Relaxed surfaces of Sr3Ga2O6 (I4/mmm)

Miller indices refer to the conventional cell with roughly a = 3.9 Å, c = 20.1 Å. A slab's termination, or an adsorbate's site, needn't be the most stable one. Unless it was free, the lattice is the bulk crystal's, which may come from another functional.

A (215) slab (14 Ga, 42 O and 21 Sr atoms), relaxed in r2SCAN:
77
Lattice="8.6108 0 0 -4.3054 10.965 0 0 0 28.0106" pbc="T T F"
O 2.084 0.5 8.002
Ga -0.609 10.691 8.177
O -0.065 9.046 8.527
O 4.913 0.831 8.959
Sr 3.225 2.842 9.19
O 1.331 4.631 9.224
Sr 2.42 9.55 9.234
Ga 0.818 0.36 9.416
Sr -0.072 6.74 9.52
O 7.665 0.971 9.622
O -3.571 9.629 10.125
O 2.377 7.395 10.179
O 3.995 4.814 10.272
Ga 2.353 5.548 10.514
O 1.73 1.446 10.627
Ga 5.936 1.113 10.724
Sr -0.132 3.373 10.719
O -1.691 5.409 10.957
Sr 4.989 7.171 11.017
Sr -0.943 10.193 11.022
O 4.247 1.79 11.413
O 1.636 10.343 11.451
O 0.877 5.573 11.784
O -0.792 8.02 11.768
O 6.847 2.085 12.122
Sr 5.118 4.099 12.321
Sr 4.241 10.924 12.321
Ga 2.543 1.818 12.417
Ga -0.87 6.272 12.439
Sr 1.751 7.984 12.601
O 3.499 6.046 12.718
O 0.818 2.479 12.906
O 2.551 0.08 13.176
O 6.067 6.327 13.447
O 4.347 8.741 13.395
Sr 5.167 0.757 13.804
O 3.399 2.821 13.83
Ga -0.886 2.48 13.921
Sr 1.722 4.733 14.005
Ga 4.33 6.987 14.089
O 0.046 6.646 14.181
Sr -1.722 8.71 14.206
O 7.708 0.726 14.615
O 5.988 3.14 14.564
O 0.893 9.387 14.834
O 2.626 6.988 15.105
O -0.055 3.421 15.292
Sr 1.693 1.483 15.409
Ga 4.314 3.195 15.572
Ga 0.901 7.649 15.594
Sr -1.673 5.368 15.69
Sr 3.509 9.508 15.69
O 5.208 7.382 15.888
O 4.237 1.447 16.242
O 2.567 3.894 16.227
O -0.803 7.677 16.597
O -2.498 10.089 16.559
Sr 7.066 2.296 16.994
Sr 0.081 10.239 16.989
O 5.136 4.058 17.054
Sr 3.577 6.094 17.291
Ga -2.491 8.354 17.287
O 1.714 8.02 17.384
Ga 1.091 3.919 17.497
O -0.55 4.652 17.739
O 1.067 2.072 17.832
O 2.71 10.802 17.886
O 4.39 8.496 18.388
Sr 3.516 2.727 18.491
Ga 2.627 9.107 18.594
O 2.113 4.836 18.787
Sr 0.219 6.625 18.821
Sr -3.281 10.882 18.777
O -1.468 8.636 19.052
O 3.51 0.421 19.483
Ga -0.252 9.741 19.834
O 1.361 8.967 20.009

A (310) slab (18 Ga, 54 O and 27 Sr atoms), relaxed in r2SCAN with the first 37 atoms held:
99
Lattice="11.78 0 0 5.4857 10.4247 0 0 0 26.3598" pbc="T T F"
O 8.747 1.725 11.353
O 11.666 3.487 11.353
O 5.6 6.938 11.353
O 8.518 8.7 11.353
Sr 11.151 1.042 11.962
Sr 2.507 2.936 11.962
O 4.614 4.208 11.962
Ga 6.211 5.173 11.962
Ga 9.796 7.337 11.962
O 11.393 8.302 11.962
Sr 13.5 9.574 11.962
O 1.774 0.36 12.571
O 7.488 3.81 12.571
O 10.407 5.572 12.571
O 16.121 9.022 12.571
O 6.502 1.081 13.18
Ga 8.099 2.045 13.18
Ga 11.684 4.21 13.18
O 13.281 5.174 13.18
Sr 3.608 6.446 13.18
Sr 6.745 8.34 13.18
Sr 9.881 10.233 13.18
O 9.377 0.683 13.789
O 12.295 2.445 13.789
O 6.23 5.895 13.789
O 9.148 7.657 13.789
Ga 1.792 1.082 14.398
O 3.39 2.047 14.398
Sr 5.497 3.319 14.398
Sr 8.633 5.212 14.398
Sr 11.769 7.106 14.398
O 13.876 8.378 14.398
Ga 15.473 9.343 14.398
O 8.118 2.768 15.007
O 11.036 4.53 15.007
O 4.971 7.98 15.007
O 7.889 9.742 15.007
O 9.293 0.087 7.651
O 8.423 5.486 7.938
Sr 17.069 10.195 8.247
O 5.4 3.555 8.288
O 11.526 7.221 8.262
Ga 7.185 4.098 8.433
Ga 10.218 5.918 8.431
Sr 13.891 8.441 8.363
Sr 3.342 2.083 8.54
O 11.056 4.315 8.796
O 8.117 2.616 8.947
O 4.85 7.84 8.881
O 7.952 9.795 8.918
Ga 8.649 0.85 9.2
Sr 7.334 7.305 9.445
Sr 10.498 9.075 9.544
O 0.977 1.52 9.597
Ga 12.319 3.3 9.597
O 2.248 4.049 9.601
Sr 4.309 5.415 9.59
O 12.607 10.258 9.668
O 6.859 4.919 10.166
O 9.699 6.617 10.171
O 15.562 10.064 10.164
O 3.954 1.112 10.706
Sr 6.263 2.211 10.736
Sr 9.258 4.065 10.729
O 14.447 7.33 10.747
Ga 16.076 8.295 10.695
Ga 7.94 10.396 10.696
Sr 12.368 6.096 10.782
Sr 7.416 0.159 15.578
Sr 10.526 2.19 15.631
Sr 13.52 4.044 15.624
O 10.822 9.35 15.613
O 4.049 5.143 15.654
Ga 5.55 6.283 15.664
Ga 9.193 8.385 15.665
O 1.144 1.336 16.193
O 9.707 6.616 16.196
O 15.571 10.062 16.189
O 12.662 6.422 16.692
Sr 3.694 0.839 16.77
O 5.756 2.206 16.759
Ga 7.464 2.955 16.763
O 7.027 4.735 16.763
Sr 14.771 7.605 16.815
Sr 6.155 9.374 16.914
Ga 11.134 5.405 17.16
O 11.667 3.639 17.413
O 5.537 6.885 17.441
O 8.639 8.839 17.479
O 8.727 1.939 17.563
Sr 4.661 4.172 17.82
Ga 9.565 0.337 17.929
Ga 12.599 2.157 17.927
Sr 11.378 8.239 17.997
O 2.603 2.7 18.071
Sr 8.2 6.485 18.112
O 13.743 9.459 18.098
O 11.361 0.769 18.422
O 10.491 6.168 18.709

A (316) slab (18 Ga, 54 O and 27 Sr atoms), relaxed in r2SCAN with the first 39 atoms held:
99
Lattice="11.78 0 0 5.0354 11.0877 0 0 0 27.7131" pbc="T T F"
Sr 1.877 1.822 11.67
O 4.649 7.251 11.77
Ga 7.47 3.295 11.998
Ga 12.943 4.822 12.28
O 3.984 0.865 12.508
Sr 6.756 6.294 12.609
O 6.859 1.566 12.703
O 11.666 3.396 12.72
O 9.377 7.11 12.703
Sr 11.78 8.025 12.712
O 14.183 8.939 12.72
Sr 5.025 9.755 12.814
O 2.76 4.096 12.915
Ga 5.582 0.14 13.143
Ga 11.055 1.667 13.425
O 7.131 8.798 13.653
Sr 4.867 3.139 13.754
O 7.488 3.955 13.848
O 10.006 9.499 13.848
O 9.777 0.241 13.865
Sr 9.892 4.87 13.857
O 12.295 5.785 13.865
Sr 3.136 6.6 13.959
O 0.872 0.941 14.06
Ga 8.729 8.073 14.288
Ga 14.202 9.6 14.57
O 5.243 5.644 14.798
Sr 8.014 11.072 14.899
O 5.6 0.8 14.993
Sr 8.003 1.715 15.001
O 10.407 2.63 15.01
O 8.118 6.344 14.993
O 12.924 8.174 15.01
Sr 13.028 3.446 15.104
O 15.799 8.874 15.205
Ga 6.841 4.918 15.433
Ga 12.313 6.445 15.715
O 3.355 2.489 15.943
Sr 6.126 7.918 16.044
O 2.138 4.538 7.819
Ga 3.498 5.696 8.093
O 5.238 5.567 8.385
Ga 1.808 3.089 9.015
O 12.291 1.684 9.153
Sr 7.443 4.681 9.244
O 9.882 5.226 9.194
Sr 12.184 6.302 9.232
O 14.77 7.096 9.161
Sr 5.637 7.986 9.516
O 3.38 2.59 9.783
Ga 11.768 0.073 10.095
O 15.526 9.674 10.224
O 7.936 2.357 10.326
O 7.632 6.987 10.305
Sr 10.445 3.185 10.366
O 12.862 4.186 10.413
Sr 5.486 1.546 10.484
O 10.682 7.627 10.455
O 6.506 10.233 10.612
Ga 9.381 6.347 10.686
Sr 3.79 4.9 10.807
Ga 14.806 7.977 11.095
Sr 8.852 9.269 11.396
Sr 8.578 0.076 11.51
O 5.838 4.026 11.456
O 13.596 6.542 11.533
O 11.218 10.393 11.54
O 11.034 0.986 11.56
O 8.756 4.655 11.578
O 11.028 5.085 16.135
O 6.188 3.197 16.18
O 8.749 8.753 16.153
Sr 11.205 9.664 16.203
O 13.601 10.435 16.173
Sr 10.932 0.471 16.317
O 13.946 5.713 16.257
Ga 4.978 1.762 16.618
Sr 4.214 4.84 16.906
Ga 10.403 3.393 17.027
O 6.533 10.595 17.101
Sr 14.298 8.194 17.229
O 9.102 2.113 17.258
O 6.922 5.554 17.3
Sr 9.338 6.555 17.347
O 12.151 2.752 17.408
O 11.847 7.383 17.388
O 4.257 0.066 17.489
Ga 8.015 9.667 17.619
O 4.623 7.149 17.931
Sr 2.367 1.753 18.197
Sr 7.599 3.438 18.481
O 9.901 4.513 18.519
Sr 12.341 5.058 18.469
O 5.013 2.644 18.552
O 7.493 8.056 18.56
Ga 6.196 6.651 18.698
O 2.765 4.173 19.328
Ga 4.505 4.043 19.62
O 5.866 5.201 19.894

A (314) slab (18 Ga, 54 O and 27 Sr atoms), relaxed in r2SCAN with the first 35 atoms held:
99
Lattice="10.4456 0 0 1.4197 12.0945 0 0 0 25.8528" pbc="T T F"
Ga 1.311 3.524 11.05
Ga 7.005 0.404 11.251
Sr 3.537 9.394 11.419
O 3.113 3.313 11.489
O 0.581 1.771 11.551
O 1.291 7.818 11.551
Sr 9.736 6.214 11.743
O 7.735 4.61 11.934
O 8.445 10.657 11.934
O 5.913 9.115 11.997
Sr 5.489 3.034 12.066
Ga 2.021 12.024 12.234
Ga 7.714 8.903 12.435
Sr 2.827 5.799 12.603
O 0.581 4.223 12.735
O 1.291 10.27 12.735
O 3.823 11.812 12.672
Sr 9.026 2.619 12.926
O 7.025 1.015 13.118
O 7.735 7.062 13.118
O 5.203 5.52 13.181
Sr 6.199 11.534 13.25
Ga 1.311 8.429 13.418
Ga 7.005 5.308 13.619
Sr 2.117 2.204 13.786
O 10.317 0.628 13.918
O 11.026 6.675 13.918
O 3.113 8.217 13.856
Sr 9.736 11.118 14.11
O 7.025 3.467 14.302
O 7.735 9.514 14.302
O 4.493 1.925 14.364
Sr 5.489 7.939 14.434
Ga 0.602 4.834 14.602
Ga 6.295 1.713 14.802
O 11.484 11.158 7.679
Ga 9.836 10.421 7.827
O 2.42 6.229 8.057
Sr 4.179 7.961 8.054
O 9.518 8.675 8.075
Sr 10.647 4.894 8.194
O 4.163 2.085 8.331
Sr 6.38 1.863 8.508
O 8.628 3.362 8.538
O 8.617 11.506 8.524
O 6.482 8.014 8.716
Ga 2.408 10.534 8.79
O 4.236 10.484 8.912
Sr 3.605 4.217 9.023
Ga 8.245 7.701 9.001
Sr 9.898 1.403 9.232
O 1.281 2.985 9.218
O 2.007 8.789 9.159
O 8.678 5.953 9.363
Sr 6.648 10.337 9.65
O 5.968 4.262 9.785
Ga 7.782 4.323 9.835
Ga 2.068 6.97 9.786
Sr 2.923 1.031 9.978
O 1.206 5.4 10.389
O 3.831 7.003 10.441
O 1.905 11.444 10.351
O 7.982 1.711 10.591
Sr 10.51 9.667 10.67
O 5.227 0.519 10.801
O 8.486 8.28 10.793
Sr 6.095 6.622 10.964
Sr 2.931 10.71 14.889
O 2.379 4.718 15.052
O 10.986 9.052 15.06
Sr 8.961 7.665 15.182
O 10.07 3.527 15.262
O 5.195 10.329 15.412
O 7.121 5.889 15.501
O 7.82 11.932 15.464
Sr 4.683 4.206 15.875
Ga 10.27 0.915 16.018
O 1.638 0.976 16.068
Ga 6.957 10.362 16.067
Sr 2.378 6.995 16.203
O 10.794 11.379 16.49
O 6.325 2.253 16.635
Sr 8.154 3.834 16.621
O 7.019 8.543 16.694
Sr 4.001 1.02 16.83
O 4.79 6.848 16.941
Ga 11.226 9.631 16.851
Ga 6.618 6.798 17.063
O 2.544 9.319 17.137
O 9.424 1.876 17.315
Sr 1.227 3.375 17.345
O 10.854 5.826 17.328
O 3.443 3.152 17.522
Sr 7.405 0.344 17.658
O 9.953 8.657 17.778
Sr 4.847 9.371 17.798
O 6.606 11.103 17.796
Ga 9.635 6.911 18.026
O 7.987 6.174 18.174

A (211) slab (24 Ga, 72 O and 36 Sr atoms), relaxed in r2SCAN with the first 50 atoms held:
132
Lattice="10.4456 0 0 -4.259 16.6867 0 0 0 25.6955" pbc="T T F"
O 1.291 2.995 10.987
O -0.839 11.339 10.987
Sr -1.42 6.747 11.132
Sr -3.549 15.091 11.132
O 8.445 2.155 11.277
O 6.316 10.499 11.277
Sr 5.489 5.844 11.444
Sr 3.36 14.188 11.444
O 3.113 5.238 11.653
O 0.983 13.581 11.653
O 2.001 0.511 11.845
Ga 1.311 4.778 11.812
O -0.129 8.854 11.845
Ga -0.818 13.122 11.812
O 7.025 8.014 12.135
O 4.896 16.357 12.135
Ga 7.714 3.746 12.168
Ga 5.585 12.09 12.168
O 5.913 3.287 12.327
O 3.783 11.63 12.327
Sr 3.537 2.68 12.536
Sr 1.407 11.023 12.536
O 0.581 6.369 12.703
O -1.549 14.712 12.703
Sr 0 1.777 12.848
Sr -2.13 10.121 12.848
O 7.735 5.529 12.993
O 5.606 13.872 12.993
Sr 6.909 0.875 13.159
Sr 4.779 9.218 13.159
O 4.533 0.268 13.369
O 2.403 8.612 13.369
Ga 0.602 8.152 13.528
Ga -1.528 16.495 13.528
O 1.291 3.884 13.561
O -0.839 12.228 13.561
O 8.445 3.044 13.851
Ga 7.005 7.12 13.884
O 6.316 11.388 13.851
Ga 4.875 15.463 13.884
O 5.203 6.66 14.043
O 3.074 15.004 14.043
Sr 2.827 6.054 14.252
Sr 0.698 14.397 14.252
O 2.001 1.399 14.419
O -0.129 9.743 14.419
Sr -0.71 5.151 14.564
Sr -2.839 13.494 14.564
O 9.155 0.559 14.709
O 7.025 8.903 14.709
Sr 0.077 0.263 7.788
O -3.514 14.142 7.96
O -1.328 5.533 8.11
O 2.15 6.433 8.188
Sr 4.693 7.397 8.24
Sr 2.451 15.69 8.249
O 0.053 14.875 8.266
O -0.689 10.781 8.418
O 1.223 2.196 8.456
O 8.222 1.245 8.633
O 5.628 4.953 8.571
Ga 0.324 6.445 8.559
O 3.476 13.455 8.591
Ga -1.765 14.736 8.613
O 5.785 9.607 8.733
Ga 7.379 5.589 8.822
Ga 5.258 13.91 8.842
Sr 2.75 4.236 9.101
Sr 0.683 12.528 9.113
Sr -2.81 11.452 9.219
O -0.109 8.013 9.349
O -2.335 16.375 9.259
Sr -0.73 3.364 9.38
O 6.921 7.21 9.533
O 4.996 15.655 9.452
Sr 6.185 2.604 9.729
Sr 4.039 10.881 9.774
Ga -0.048 9.808 9.863
Ga 2.063 1.479 10.022
O 3.879 1.942 10.06
O 1.756 10.321 10.11
O -1.658 13.696 10.149
O 0.545 5.363 10.152
Ga 8.391 0.444 10.417
O 7.716 4.563 10.403
Ga 6.212 8.755 10.411
O 5.617 12.929 10.38
O 2.355 16.465 10.558
O 4.435 8.118 10.677
Sr 2.027 7.715 10.844
Sr -0.065 16.066 10.85
Sr 4.122 12.519 14.846
Sr 6.289 4.184 14.852
O 3.881 3.78 15.018
O 1.702 12.12 15.138
Ga 2.104 3.143 15.284
O 0.6 7.335 15.293
Ga -0.075 11.454 15.278
O -1.56 15.656 15.316
O 7.772 6.535 15.544
O 5.715 14.889 15.547
O 6.56 1.577 15.586
O 4.437 9.956 15.635
Ga 6.253 10.419 15.673
Ga 8.364 2.09 15.832
Sr 4.277 1.017 15.922
Sr 2.131 9.294 15.967
O 1.395 4.689 16.162
O -0.939 12.93 16.243
O 8.425 3.885 16.347
Sr -1.4 8.534 16.316
O 6.392 12.209 16.437
Sr 0.68 0.446 16.477
Sr 5.566 7.662 16.594
Sr 3.374 16.057 16.582
Ga 0.937 6.309 16.874
Ga -1.201 14.675 16.854
O 2.531 2.291 16.963
Ga 7.993 5.453 17.137
O 2.688 6.945 17.125
O 0.094 10.653 17.063
Ga 5.822 13.849 17.083
O 0.581 15.13 17.104
O 7.093 9.702 17.239
O 9.005 1.117 17.278
Sr 1.606 12.895 17.447
O 4.004 13.71 17.43
Sr 3.623 4.501 17.455
O 6.166 5.465 17.507
O -0.801 6.365 17.586
O -2.875 14.443 17.736
Sr -2.206 11.635 17.908
